Relaxed surfaces of NaCrTiO4 (Pmmn)

Miller indices refer to the conventional cell with roughly a = 5.9 Å, b = 11.2 Å, c = 5.1 Å. A slab's termination, or an adsorbate's site, needn't be the most stable one. Unless it was free, the lattice is the bulk crystal's, which may come from another functional.

A (010) slab (8 Cr, 8 Na, 32 O and 8 Ti atoms), relaxed in r2SCAN with the first 20 atoms held:
56
Lattice="5.0576 0 0 0 11.7485 0 0 0 26.0947" pbc="T T F"
O 3.385 4.406 11.223
O 3.385 10.28 11.223
O 3.316 1.469 11.268
O 0.864 2.954 11.268
O 0.864 5.858 11.268
O 3.316 7.343 11.268
O 0.864 8.828 11.268
O 0.864 11.732 11.268
Na 1.707 1.469 13.047
Na 4.933 4.406 13.047
Na 1.707 7.343 13.047
Na 4.933 10.28 13.047
O 3.316 1.469 14.826
O 0.864 2.954 14.827
O 0.864 5.858 14.827
O 3.316 7.343 14.826
O 0.864 8.828 14.827
O 0.864 11.732 14.827
O 3.385 4.406 14.872
O 3.385 10.28 14.872
Na 3.418 4.507 7.698
Na 0.805 11.737 7.741
O 4.198 0.018 9.208
O 1.677 1.459 9.205
O 4.177 2.944 9.182
O 1.732 4.394 9.172
O 4.185 5.873 9.215
O 1.694 7.322 9.222
O 4.189 8.803 9.225
O 1.71 10.306 9.175
Ti 2.501 8.782 10.074
Ti 2.49 2.921 10.194
Cr 0.017 4.408 10.182
Cr 5.046 7.349 10.24
Cr 0.007 10.259 10.206
Cr 5.041 1.48 10.251
Ti 2.554 5.887 10.33
Ti 2.579 11.711 10.333
Ti 2.554 0.013 15.765
Ti 2.579 5.837 15.762
Cr 5.041 7.354 15.844
Cr 5.046 1.474 15.855
Cr 0.007 4.384 15.889
Ti 2.49 8.796 15.9
Cr 0.017 10.282 15.913
Ti 2.501 2.908 16.021
O 1.694 1.448 16.873
O 4.189 2.929 16.87
O 1.71 4.432 16.92
O 4.198 5.893 16.886
O 1.677 7.334 16.89
O 4.177 8.818 16.913
O 1.732 10.268 16.923
O 4.185 11.747 16.88
Na 0.805 5.862 18.354
Na 3.418 10.381 18.397

A (010) slab (4 Cr, 4 Na, 16 O and 4 Ti atoms, net moment 0.2 μB), relaxed in r2SCAN with the first 10 atoms held:
28
Lattice="5.0576 0 0 0 5.8743 0 0 0 24.3158" pbc="T T F"
Na 0.125 1.469 11.268
Na 3.35 4.406 11.268
O 4.194 0.017 13.048
O 4.194 2.92 13.048
O 1.742 4.406 13.047
O 1.672 1.469 13.093
Cr 0.015 4.406 14.03
Ti 2.529 0 14.087
Cr 5.043 1.469 14.144
Ti 2.529 2.937 14.087
O 3.4 1.469 7.561
O 0.877 2.961 7.587
O 3.443 4.406 7.608
O 0.877 5.85 7.587
Ti 2.539 0.008 8.444
Ti 2.539 2.93 8.444
Cr 0.035 1.469 8.51
Cr 0.05 4.406 8.601
O 1.711 1.469 9.541
O 4.254 0.004 9.597
O 4.254 2.933 9.597
O 1.738 4.406 9.57
O 3.386 4.406 15.109
O 3.327 1.469 15.159
O 0.857 2.954 15.167
O 0.857 5.858 15.167
Na 1.736 1.469 16.776
Na 4.892 4.406 16.797
